Relaxed surfaces of Mg2Zn11 (Pm-3)

Miller indices refer to the conventional cell with roughly a = 8.4 Å. A slab's termination, or an adsorbate's site, needn't be the most stable one. Unless it was free, the lattice is the bulk crystal's, which may come from another functional.

A (221) slab (24 Mg and 132 Zn atoms), relaxed in r2SCAN+rVV10:
156
Lattice="11.823 0 0 5.9115 17.7346 0 0 0 26.1967" pbc="T T F"
Zn 1.591 0.352 7.304
Mg 4.058 1.274 7.905
Zn 1.509 2.714 7.918
Zn 11.996 16.308 7.924
Zn 11.034 3.656 7.974
Zn 3.413 7.639 8.226
Zn 5.871 7.629 8.224
Zn 4.804 10.009 8.193
Zn 14.157 9.995 8.229
Zn 8.705 16.083 8.163
Zn 11.193 1.104 8.357
Zn 6.022 16.373 8.396
Mg 13.094 5.487 8.517
Zn 8.313 7.528 8.492
Zn 11.696 9.846 8.467
Mg 14.989 16.978 8.498
Zn 12.687 12.138 8.645
Zn 13.797 14.364 8.565
Zn 7.11 5.337 8.72
Zn 4.51 5.418 8.718
Zn 10.81 7.537 8.943
Zn 15.21 12.185 8.869
Zn 7.277 14.168 8.965
Zn 16.396 14.394 8.966
Zn 6.557 0.802 9.143
Mg 10.577 14.093 9.139
Mg 8.783 2.587 9.224
Zn 5.806 3.275 9.16
Zn 9.663 5.313 9.202
Zn 9.36 9.634 9.386
Zn 5.847 12.088 9.433
Zn 6.885 9.646 9.584
Zn 13.272 8.102 9.704
Zn 8.366 11.988 9.728
Zn 2.972 3.605 9.791
Zn 10.322 16.945 9.832
Mg 1.804 0.476 10.123
Zn 11.958 2.778 10.235
Zn 10.828 11.559 10.304
Zn 12.818 15.936 10.266
Zn 5.872 6.67 10.629
Zn 4.378 1.747 10.697
Zn 2.902 6.217 10.747
Mg 4.053 9.139 10.668
Zn 13.384 10.592 10.714
Zn 10.887 0.301 10.886
Zn 8.514 15.425 10.957
Zn 5.942 15.584 10.983
Zn 8.409 0.228 11.105
Zn 11.886 6.496 11.085
Zn 11.274 9.065 11.136
Zn 15.198 15.485 11.086
Zn 7.927 4.593 11.194
Mg 9.016 7.25 11.266
Mg 13.005 13.353 11.37
Zn 6.842 2.38 11.454
Zn 4.514 13.259 11.493
Zn 10.49 4.427 11.649
Zn 5.93 0.008 11.695
Zn 7.201 13.342 11.714
Zn 13.221 4.38 11.817
Zn 5.884 11.167 11.925
Mg 4.713 4.32 11.995
Zn 6.572 8.695 12.032
Zn 10.906 15.333 11.97
Zn 9.791 13.115 12.072
Mg 8.913 10.442 12.217
Zn 9.358 17.494 12.341
Zn 9.263 2.297 12.351
Zn 2.552 2.227 12.475
Zn 4.329 7.083 12.631
Zn 11.81 2.09 12.655
Mg 13.59 8.419 12.705
Zn 11.885 10.982 12.749
Zn 14.716 11.514 12.668
Zn 6.874 17.359 12.696
Zn 13.364 15.994 12.843
Zn 6.849 6.107 12.894
Zn 4.974 1.775 13.303
Zn 4.371 9.623 13.354
Zn 5.85 14.634 13.448
Zn 11.836 5.792 13.542
Zn 10.861 8.257 13.5
Zn 14.842 14.102 13.529
Mg 15.968 17.197 13.492
Zn 7.494 0.799 13.566
Zn 9.271 5.655 13.722
Zn 2.56 5.585 13.845
Zn 8.376 8.123 13.855
Mg 8.822 15.175 13.98
Zn 7.944 12.501 14.125
Mg 7.11 3.562 14.201
Zn 6.828 10.284 14.226
Zn 11.163 16.922 14.164
Zn 11.851 14.45 14.272
Zn 10.425 3.502 14.38
Zn 1.333 3.455 14.548
Zn 5.893 7.874 14.502
Zn 10.534 12.275 14.482
Zn 4.981 5.502 14.743
Zn 13.221 12.357 14.703
Mg 4.729 12.264 14.827
Mg 2.807 0.632 14.931
Zn 3.896 3.289 15.003
Zn 11.76 1.386 15.111
Zn 3.414 7.654 15.092
Zn 14.36 10.132 15.11
Zn 6.461 16.552 15.061
Zn 11.792 10.033 15.214
Zn 9.221 10.191 15.24
Zn 12.759 7.581 15.31
Zn 8.921 1.665 15.45
Zn 7.445 6.135 15.5
Zn 16.173 15.024 15.483
Mg 13.681 16.477 15.529
Zn 5.951 1.212 15.568
Zn 4.916 9.681 15.931
Zn 6.907 14.058 15.893
Zn 11.688 5.104 15.962
Mg 10.019 7.406 16.074
Zn 8.851 4.277 16.406
Zn 7.413 8.671 16.365
Zn 9.368 13.629 16.468
Zn 16.286 17.515 16.493
Zn 10.85 15.971 16.613
Zn 11.888 13.528 16.764
Zn 8.374 15.983 16.811
Zn 2.16 2.569 16.995
Zn 6.017 4.607 17.037
Mg 3.04 5.295 16.973
Zn 5.266 7.08 17.054
Mg 7.158 11.524 17.058
Zn 13.162 11.222 17.23
Zn 10.458 11.449 17.231
Zn 1.013 0.345 17.254
Zn 14.347 13.432 17.327
Zn 4.713 2.545 17.476
Zn 7.313 2.464 17.479
Zn 3.937 11.253 17.632
Zn 5.048 13.478 17.552
Zn 3.51 0.354 17.705
Mg 10.552 2.395 17.679
Mg 14.569 8.638 17.699
Zn 6.039 15.771 17.729
Zn 12.453 6.778 17.84
Zn 11.712 9.244 17.801
Zn 8.41 0.243 17.971
Zn 5.952 0.253 17.973
Zn 9.029 9.534 18.033
Zn 12.931 15.608 18.004
Zn 15.401 15.622 17.968
Zn 12.612 4.226 18.222
Zn 10.314 5.168 18.278
Mg 7.765 6.609 18.292
Zn 5.738 9.309 18.273
Zn 10.232 7.53 18.892

A (100) slab (12 Mg and 66 Zn atoms), relaxed in r2SCAN+rVV10 with the first 30 atoms held:
78
Lattice="8.3602 0 0 0 8.3602 0 0 0 29.7213" pbc="T T F"
Zn 4.18 0 12.688
Zn 1.825 1.825 13.165
Zn 6.535 1.825 13.165
Zn 1.825 6.535 13.165
Zn 6.535 6.535 13.165
Zn 0 0 13.261
Zn 2.861 4.18 13.318
Zn 5.499 4.18 13.318
Mg 0 4.18 13.861
Zn 4.18 1.978 14.201
Zn 4.18 6.382 14.201
Mg 2.52 0 15.52
Mg 5.84 0 15.52
Zn 0 1.348 15.52
Zn 1.978 2.861 15.52
Zn 6.382 2.861 15.52
Zn 4.18 4.18 15.52
Zn 1.978 5.499 15.52
Zn 6.382 5.499 15.52
Zn 0 7.012 15.52
Zn 4.18 1.978 16.839
Zn 4.18 6.382 16.839
Mg 0 4.18 17.18
Zn 2.861 4.18 17.722
Zn 5.499 4.18 17.722
Zn 0 0 17.779
Zn 1.825 1.825 17.875
Zn 6.535 1.825 17.875
Zn 1.825 6.535 17.875
Zn 6.535 6.535 17.875
Zn 4.18 4.18 6.804
Zn 2.034 2.864 7.036
Zn 6.326 2.864 7.036
Zn 2.034 5.496 7.036
Zn 6.326 5.496 7.036
Mg 2.405 0 7.358
Mg 5.955 0 7.358
Zn 0 1.451 7.364
Zn 0 6.909 7.364
Zn 4.18 2.028 8.34
Zn 4.18 6.332 8.34
Mg 0 4.18 8.667
Zn 2.909 4.18 9.308
Zn 5.451 4.18 9.308
Zn 0 0 9.502
Zn 1.833 1.894 9.536
Zn 6.527 1.894 9.536
Zn 1.833 6.467 9.536
Zn 6.527 6.467 9.536
Zn 4.18 0 9.9
Zn 1.94 0 11.326
Zn 6.42 0 11.326
Mg 4.18 2.525 11.301
Zn 1.351 4.18 11.307
Zn 7.009 4.18 11.307
Mg 4.18 5.835 11.301
Zn 0 1.92 11.361
Zn 0 6.44 11.361
Zn 4.18 0 18.36
Zn 1.927 0 19.728
Zn 6.433 0 19.728
Zn 0 1.934 19.705
Mg 4.18 2.543 19.687
Zn 1.394 4.18 19.709
Zn 6.966 4.18 19.709
Mg 4.18 5.817 19.687
Zn 0 6.426 19.705
Zn 4.18 0 21.126
Zn 0 0 21.582
Zn 1.813 1.833 21.621
Zn 6.547 1.833 21.621
Zn 1.813 6.527 21.621
Zn 6.547 6.527 21.621
Zn 2.841 4.18 21.892
Zn 5.52 4.18 21.892
Mg 0 4.18 22.103
Zn 4.18 2.124 22.436
Zn 4.18 6.237 22.436

A (111) slab (18 Mg and 99 Zn atoms), relaxed in r2SCAN+rVV10:
117
Lattice="11.823 0 0 5.9115 10.2391 0 0 0 28.0395" pbc="T T F"
Zn 12.41 1.411 7.052
Zn 6.839 9.025 7.052
Zn 16.219 10.042 7.052
Zn 11.934 3.902 7.642
Zn 9.235 8.192 7.642
Zn 14.3 8.384 7.642
Mg 7.688 1.084 7.704
Mg 3.006 3.039 7.704
Mg 7.04 6.116 7.704
Zn 10.476 5.986 7.868
Zn 13.224 6.08 7.868
Zn 11.769 8.412 7.868
Zn 5.912 3.413 8.122
Zn 5.015 0.776 8.362
Zn 8.643 3.955 8.362
Zn 4.076 5.508 8.362
Zn 2.533 0.325 8.46
Zn 10.276 2.031 8.46
Zn 4.926 7.884 8.46
Zn 0 0 9.171
Zn 12.759 2.314 9.641
Zn 7.448 8.272 9.641
Zn 15.262 9.892 9.641
Zn 11.823 6.826 9.932
Zn 13.881 4.522 9.983
Zn 8.799 6.196 9.983
Zn 12.789 9.76 9.983
Zn 3.372 1.855 10.478
Zn 5.954 1.899 10.492
Zn 8.53 1.993 10.478
Zn 4.579 4.133 10.492
Mg 10.688 4.111 10.508
Zn 7.202 4.207 10.492
Zn 5.832 6.391 10.478
Mg 14.742 7.201 10.508
Mg 10.039 9.166 10.508
Zn 1.558 0.175 11.188
Zn 10.892 1.262 11.188
Zn 5.284 8.802 11.188
Zn 12.773 5.579 11.974
Zn 10.268 6.627 11.974
Zn 12.428 8.273 11.974
Mg 13.036 2.754 12.508
Mg 7.69 7.811 12.508
Mg 14.743 9.913 12.508
Zn 5.856 0.444 12.655
Zn 7.255 2.604 12.716
Zn 4.539 2.655 12.716
Zn 8.511 4.85 12.655
Zn 3.368 4.946 12.655
Zn 5.941 4.981 12.716
Zn 2.976 0.609 13.212
Zn 9.808 2.273 13.212
Zn 4.951 7.357 13.212
Zn 0 0 13.261
Zn 10.912 4.485 13.506
Zn 14.306 7.207 13.506
Zn 10.251 8.786 13.506
Zn 11.823 6.826 14.02
Zn 13.395 4.866 14.533
Zn 9.34 6.445 14.533
Zn 12.734 9.167 14.533
Zn 7.927 1.14 14.827
Zn 2.936 2.804 14.827
Zn 5.912 3.413 14.779
Zn 6.872 6.295 14.827
Zn 1.372 0.758 15.324
Zn 10.48 0.809 15.324
Zn 5.882 8.671 15.324
Zn 11.879 2.969 15.385
Zn 8.455 8.706 15.385
Zn 15.135 8.803 15.385
Mg 4.698 0.659 15.532
Mg 8.903 3.739 15.532
Mg 4.134 5.841 15.532
Zn 11.218 5.379 16.066
Zn 13.378 7.025 16.066
Zn 10.873 8.073 16.066
Zn 6.842 2.151 16.852
Zn 4.353 3.238 16.852
Zn 6.539 4.85 16.852
Zn 11.78 1.514 17.547
Mg 13.607 4.486 17.531
Mg 8.904 6.451 17.531
Zn 16.444 9.445 17.547
Zn 7.244 9.519 17.547
Mg 12.958 9.541 17.531
Zn 9.204 1.42 17.562
Zn 2.539 1.558 17.562
Zn 5.991 7.261 17.562
Zn 10.857 3.892 18.057
Zn 11.823 6.826 18.108
Zn 14.847 7.456 18.057
Zn 9.765 9.13 18.057
Zn 4.976 1.099 18.399
Zn 8.384 3.76 18.399
Zn 4.375 5.381 18.399
Zn 5.912 3.413 18.868
Zn 7.459 1.382 19.58
Zn 3.379 3.089 19.58
Zn 6.897 5.769 19.58
Zn 12.719 2.637 19.677
Zn 7.747 8.144 19.677
Zn 15.003 9.697 19.677
Zn 0 0 19.917
Zn 11.877 5.24 20.171
Zn 10.422 7.572 20.171
Zn 13.17 7.666 20.171
Mg 2.905 0.374 20.336
Mg 10.046 2.329 20.336
Mg 4.783 7.536 20.336
Zn 9.346 5.268 20.398
Zn 14.411 5.46 20.398
Zn 11.712 9.75 20.398
Zn 5.324 2.002 20.988
Zn 7.427 3.61 20.988
Zn 4.984 4.627 20.988

A (211) slab (18 Mg and 99 Zn atoms), relaxed in r2SCAN+rVV10 with the first 50 atoms held:
117
Lattice="11.823 0 0 0 14.4802 0 0 0 25.4247" pbc="T T F"
Zn 5.912 8.6 10.573
Zn 2.49 12.577 10.645
Mg 2.956 0.958 10.654
Zn 1.557 10.034 10.828
Zn 0 1.666 11.006
Zn 0 7.988 11.006
Zn 0 12.067 11.006
Zn 10.266 14.1 11.184
Zn 5.912 1.054 11.439
Mg 8.867 8.695 11.357
Zn 9.333 11.557 11.366
Zn 8.867 1.635 11.612
Zn 6.865 11.289 11.556
Mg 7.085 3.869 11.683
Zn 1.358 3.718 11.79
Zn 10.465 3.718 11.79
Mg 4.129 10.612 12.035
Zn 6.844 6.73 12.082
Zn 3.909 3.192 12.162
Zn 0.933 14.1 12.265
Zn 4.354 7.75 12.443
Zn 11.199 10.034 12.443
Zn 2.581 5.88 12.496
Zn 9.242 5.88 12.496
Zn 0 5.936 12.574
Zn 3.331 13.427 12.929
Zn 5.912 13.371 12.85
Zn 8.492 13.427 12.929
Zn 6.536 9.273 12.981
Zn 1.557 11.557 12.982
Zn 4.979 5.207 13.159
Zn 2.002 1.635 13.263
Zn 10.89 12.577 13.342
Mg 1.782 8.695 13.39
Zn 4.553 1.109 13.635
Zn 7.27 1.109 13.635
Mg 10.65 0.958 13.741
Zn 8.867 3.192 13.813
Zn 10.87 8.018 13.868
Zn 0 3.773 13.986
Zn 8.401 7.75 14.058
Mg 8.867 10.612 14.067
Zn 7.469 5.207 14.241
Zn 5.912 3.161 14.419
Zn 5.912 7.24 14.419
Zn 5.912 11.319 14.419
Zn 4.354 9.273 14.597
Mg 2.956 3.869 14.77
Zn 3.422 6.73 14.779
Zn 0 10.707 14.852
Zn 0.077 13.86 7.372
Zn 5.917 2.386 7.467
Zn 4.492 4.423 7.741
Zn 3.497 1.942 7.882
Zn 5.804 6.603 8.048
Mg 2.939 13.682 8.023
Zn 1.034 1.687 8.248
Zn 3.129 6.498 8.296
Mg 1.39 8.754 8.349
Zn 7.23 8.623 8.378
Zn 4.454 8.698 8.381
Zn 0.979 11.666 8.441
Zn 2.179 4.009 8.551
Mg 10.074 1.174 8.73
Zn 6.79 4.387 8.787
Zn 5.348 0.403 8.902
Zn 9.739 8.093 8.881
Zn 3.384 10.876 8.943
Zn 10.25 12.604 8.881
Zn 8.49 10.695 8.971
Zn 5.937 10.766 9.098
Zn 7.447 1.902 9.417
Zn 11.672 3.693 9.396
Zn 9.129 3.845 9.494
Zn 10.98 10.114 9.509
Zn 7.972 6.399 9.664
Mg 7.69 13.461 9.734
Zn 0.662 14.122 9.746
Zn 4.924 2.875 9.958
Zn 1.276 5.864 10.064
Zn 10.486 5.939 10.12
Zn 4.972 12.859 10.324
Mg 4.627 5.599 10.471
Zn 2.848 7.917 10.525
Zn 3.098 11.395 14.876
Mg 1.285 13.692 14.927
Zn 0.938 6.456 15.087
Zn 7.273 13.373 15.291
Zn 4.659 13.448 15.382
Zn 0.916 1.972 15.57
Zn 5.24 5.177 15.69
Mg 10.054 5.837 15.732
Zn 9.767 12.903 15.769
Zn 8.623 1.005 15.937
Zn 6.748 9.19 15.92
Zn 6.087 1.132 16.033
Zn 10.31 2.923 15.99
Zn 11.798 8.544 16.324
Zn 9.248 8.625 16.444
Zn 0.588 4.384 16.496
Zn 7.478 6.71 16.543
Zn 2.531 8.437 16.481
Zn 7.995 11.212 16.545
Zn 10.954 0.471 16.635
Mg 7.708 3.659 16.704
Zn 3.81 0.796 16.975
Zn 4.932 7.633 16.997
Zn 10.51 10.701 17.045
Mg 4.519 10.531 17.085
Zn 1.454 10.619 17.05
Zn 2.804 12.787 17.107
Zn 4.932 3.125 17.204
Zn 2.422 2.871 17.423
Mg 2.943 5.63 17.404
Zn 0.108 12.732 17.393
Zn 1.448 0.391 17.511
Zn 5.845 5.427 18.057

A (211) slab (18 Mg and 99 Zn atoms), relaxed in r2SCAN+rVV10 with the first 49 atoms held:
117
Lattice="11.823 0 0 0 14.4802 0 0 0 25.4529" pbc="T T F"
Zn 3.331 1.054 10.804
Zn 8.492 1.054 10.804
Zn 10.266 2.923 10.75
Zn 5.287 5.207 10.751
Zn 5.912 1.109 10.882
Zn 0 8.544 11.158
Zn 2.581 8.6 11.236
Zn 9.242 8.6 11.236
Zn 0.624 4.446 11.289
Zn 7.469 6.73 11.289
Zn 10.89 0.38 11.467
Zn 7.914 11.289 11.57
Mg 7.694 3.869 11.697
Zn 4.979 7.75 11.65
Zn 1.358 10.763 11.942
Zn 10.465 10.763 11.942
Mg 4.738 10.612 12.049
Zn 2.956 12.845 12.121
Zn 4.958 3.192 12.176
Zn 5.912 13.427 12.294
Zn 2.49 2.923 12.366
Mg 2.956 5.785 12.375
Zn 1.557 0.38 12.548
Zn 0 2.413 12.726
Zn 0 6.492 12.726
Zn 0 12.814 12.726
Zn 10.266 4.446 12.904
Zn 9.333 1.903 13.087
Mg 8.867 13.522 13.078
Zn 5.912 5.88 13.159
Zn 6.865 1.635 13.277
Zn 8.867 6.462 13.332
Mg 7.085 8.695 13.404
Zn 1.358 8.544 13.511
Zn 10.465 8.544 13.511
Mg 4.129 0.958 13.755
Zn 6.844 11.557 13.803
Zn 3.909 8.018 13.883
Zn 0.933 4.446 13.986
Zn 11.199 0.38 14.164
Zn 2.581 10.707 14.217
Zn 9.242 10.707 14.217
Zn 4.354 12.577 14.163
Zn 0 10.763 14.295
Zn 5.912 3.718 14.571
Zn 3.331 3.773 14.649
Zn 8.492 3.773 14.649
Zn 1.557 1.903 14.702
Zn 6.536 14.1 14.702
Zn 0.82 14.095 7.33
Zn 11.37 10.122 7.429
Zn 1.474 11.712 7.757
Zn 10.752 12.559 7.916
Zn 3.25 13.634 7.884
Zn 8.409 13.295 7.957
Zn 5.852 13.568 7.953
Zn 2.041 1.591 8.214
Zn 7.303 1.107 8.401
Mg 10.478 0.921 8.55
Zn 4.578 1.311 8.462
Mg 1.781 8.865 8.479
Zn 0.185 3.72 8.828
Zn 10.842 8.119 8.811
Zn 8.68 3.157 8.859
Zn 8.4 7.625 8.906
Mg 8.908 10.535 8.872
Zn 5.896 7.237 9.026
Zn 7.451 5.288 9.081
Zn 6.038 3.202 9.255
Zn 5.94 11.334 9.31
Zn 4.443 9.222 9.453
Mg 3.082 3.88 9.565
Zn 0.996 6.375 9.629
Zn 3.481 6.771 9.57
Zn 11.788 10.919 9.823
Zn 2.977 11.245 9.787
Mg 10.079 5.664 10.076
Mg 1.148 13.499 10.06
Zn 4.513 13.36 10.155
Zn 7.269 13.387 10.234
Zn 0.918 1.876 10.416
Zn 6.854 9.244 10.437
Zn 9.831 12.841 10.424
Zn 10.905 2.951 15.037
Zn 1.992 6.466 15.029
Zn 4.969 10.063 15.016
Zn 4.555 5.919 15.219
Zn 7.31 5.947 15.298
Mg 10.675 5.808 15.393
Mg 1.744 13.643 15.377
Zn 0.035 8.388 15.629
Zn 8.846 8.062 15.665
Zn 10.827 12.932 15.824
Mg 8.741 0.947 15.888
Zn 8.342 12.536 15.882
Zn 7.38 10.085 16
Zn 5.883 7.973 16.143
Zn 5.785 1.625 16.198
Zn 5.927 12.07 16.427
Zn 4.372 14.019 16.372
Zn 3.423 11.682 16.547
Zn 11.638 1.107 16.625
Zn 3.143 1.669 16.594
Mg 2.916 8.772 16.581
Zn 0.981 11.188 16.642
Mg 1.345 3.906 16.903
Zn 7.245 3.516 16.99
Mg 10.042 10.442 16.974
Zn 4.52 3.72 17.052
Zn 9.782 3.236 17.239
Zn 5.971 5.739 17.5
Zn 3.414 6.012 17.496
Zn 1.071 6.748 17.536
Zn 8.573 5.673 17.569
Zn 10.349 7.595 17.696
Zn 0.453 9.185 18.024
Zn 11.003 5.212 18.123

A (221) slab (24 Mg and 132 Zn atoms), relaxed in r2SCAN+rVV10:
156
Lattice="11.823 0 0 5.9115 17.7346 0 0 0 25.0267" pbc="T T F"
Zn 1.465 2.629 7.347
Zn 10.983 3.559 7.3
Zn 12.282 16.383 7.286
Mg 3.92 1.381 7.378
Zn 10.308 11.708 7.371
Zn 11.201 1.1 7.705
Zn 5.904 7.625 7.65
Zn 3.449 7.652 7.739
Zn 4.862 10.014 7.663
Zn 14.23 9.989 7.702
Zn 11.772 9.764 7.826
Zn 8.48 16.23 7.752
Mg 15.017 16.982 7.834
Zn 8.345 7.511 7.867
Zn 13.854 14.379 7.946
Zn 5.981 16.453 7.875
Zn 12.679 12.172 7.995
Mg 12.866 5.431 8.123
Zn 7.139 5.337 8.157
Zn 4.538 5.434 8.175
Zn 10.807 7.512 8.419
Zn 15.182 12.184 8.445
Zn 7.178 14.21 8.358
Zn 16.402 14.395 8.39
Zn 6.529 0.858 8.535
Mg 8.705 2.632 8.574
Zn 5.792 3.303 8.596
Zn 9.698 5.278 8.588
Mg 10.587 14.179 8.567
Zn 9.386 9.658 8.703
Zn 8.368 12.031 8.895
Zn 5.834 12.079 8.885
Zn 13.252 8.112 9.14
Zn 6.919 9.622 9.07
Zn 10.367 16.967 9.099
Zn 2.978 3.604 9.152
Mg 1.769 0.574 9.45
Zn 11.862 2.844 9.611
Zn 12.801 15.901 9.679
Zn 10.882 11.606 9.946
Zn 4.373 1.763 10.129
Zn 2.892 6.249 10.149
Zn 5.893 6.7 10.068
Mg 4.023 9.221 10.136
Zn 13.343 10.639 10.112
Zn 10.897 0.318 10.253
Zn 8.405 0.254 10.446
Zn 8.504 15.424 10.412
Zn 5.938 15.604 10.447
Zn 15.2 15.508 10.453
Zn 7.942 4.608 10.63
Zn 11.877 6.593 10.647
Zn 11.219 9.108 10.556
Mg 8.966 7.289 10.662
Mg 13.04 13.366 10.791
Zn 6.844 2.395 10.885
Zn 4.48 13.255 10.893
Zn 7.217 13.293 10.991
Zn 5.923 0.007 11.063
Zn 10.49 4.469 11.089
Zn 13.215 4.392 11.203
Mg 4.698 4.332 11.404
Zn 5.863 11.186 11.401
Zn 10.887 15.343 11.354
Zn 6.532 8.699 11.497
Mg 8.811 10.465 11.521
Zn 9.792 13.13 11.58
Zn 9.262 2.314 11.747
Zn 9.35 17.493 11.695
Zn 2.547 2.223 11.887
Zn 11.799 2.138 12.008
Zn 4.307 7.095 12.066
Zn 14.705 11.499 12.086
Zn 6.882 17.431 12.112
Mg 13.574 8.481 12.162
Zn 11.863 11.007 12.239
Zn 13.367 15.998 12.217
Zn 6.846 6.109 12.332
Zn 4.977 1.773 12.695
Zn 4.367 9.619 12.809
Zn 5.871 14.61 12.788
Zn 10.853 8.186 12.915
Zn 14.852 14.118 12.941
Mg 15.984 17.136 12.864
Zn 7.516 0.787 12.961
Zn 11.847 5.744 13.019
Zn 9.276 5.659 13.14
Zn 2.561 5.568 13.28
Zn 8.384 8.123 13.332
Zn 7.943 12.487 13.446
Mg 8.924 15.151 13.506
Zn 11.202 16.918 13.53
Mg 7.125 3.55 13.623
Zn 11.872 14.43 13.625
Zn 6.848 10.273 13.673
Zn 10.431 3.49 13.824
Zn 1.333 3.413 13.938
Zn 5.9 7.875 13.964
Zn 10.517 12.324 14.036
Zn 4.979 5.487 14.142
Zn 13.255 12.362 14.134
Mg 4.695 12.251 14.235
Mg 2.857 0.593 14.364
Zn 11.769 1.289 14.38
Zn 3.881 3.274 14.397
Zn 6.515 16.508 14.471
Zn 3.418 7.628 14.581
Zn 11.797 10.013 14.58
Zn 14.358 10.109 14.574
Zn 9.231 10.192 14.615
Zn 12.749 7.564 14.773
Zn 8.931 1.633 14.877
Zn 7.45 6.119 14.897
Zn 16.214 14.978 14.915
Mg 13.712 16.395 14.891
Zn 5.93 1.182 14.959
Zn 6.852 14.01 15.081
Zn 4.934 9.716 15.347
Zn 11.784 5.038 15.416
Mg 10.054 7.308 15.577
Zn 8.845 4.278 15.875
Zn 7.368 8.649 15.928
Zn 16.306 17.505 15.887
Zn 10.816 15.995 15.957
Zn 11.9 13.538 16.142
Zn 9.367 13.586 16.132
Zn 8.349 15.958 16.324
Zn 2.125 2.604 16.439
Zn 6.031 4.579 16.431
Mg 3.118 5.25 16.453
Zn 5.294 7.024 16.491
Mg 7.147 11.438 16.459
Zn 1.016 0.37 16.607
Zn 13.156 11.222 16.637
Zn 14.376 13.433 16.582
Zn 10.557 11.407 16.668
Zn 7.285 2.448 16.852
Zn 4.684 2.545 16.869
Mg 10.78 2.451 16.904
Zn 5.056 13.444 17.032
Zn 3.88 11.237 17.081
Zn 3.478 0.371 17.159
Mg 14.541 8.635 17.193
Zn 11.753 9.164 17.151
Zn 5.963 15.852 17.2
Zn 8.374 0.23 17.288
Zn 12.445 6.782 17.322
Zn 9.254 9.387 17.275
Zn 15.327 15.628 17.325
Zn 5.919 0.257 17.377
Zn 12.873 15.603 17.363
Mg 7.903 6.501 17.649
Zn 12.663 4.323 17.727
Zn 10.358 5.253 17.679
Zn 5.453 9.234 17.741
Zn 7.426 13.908 17.655
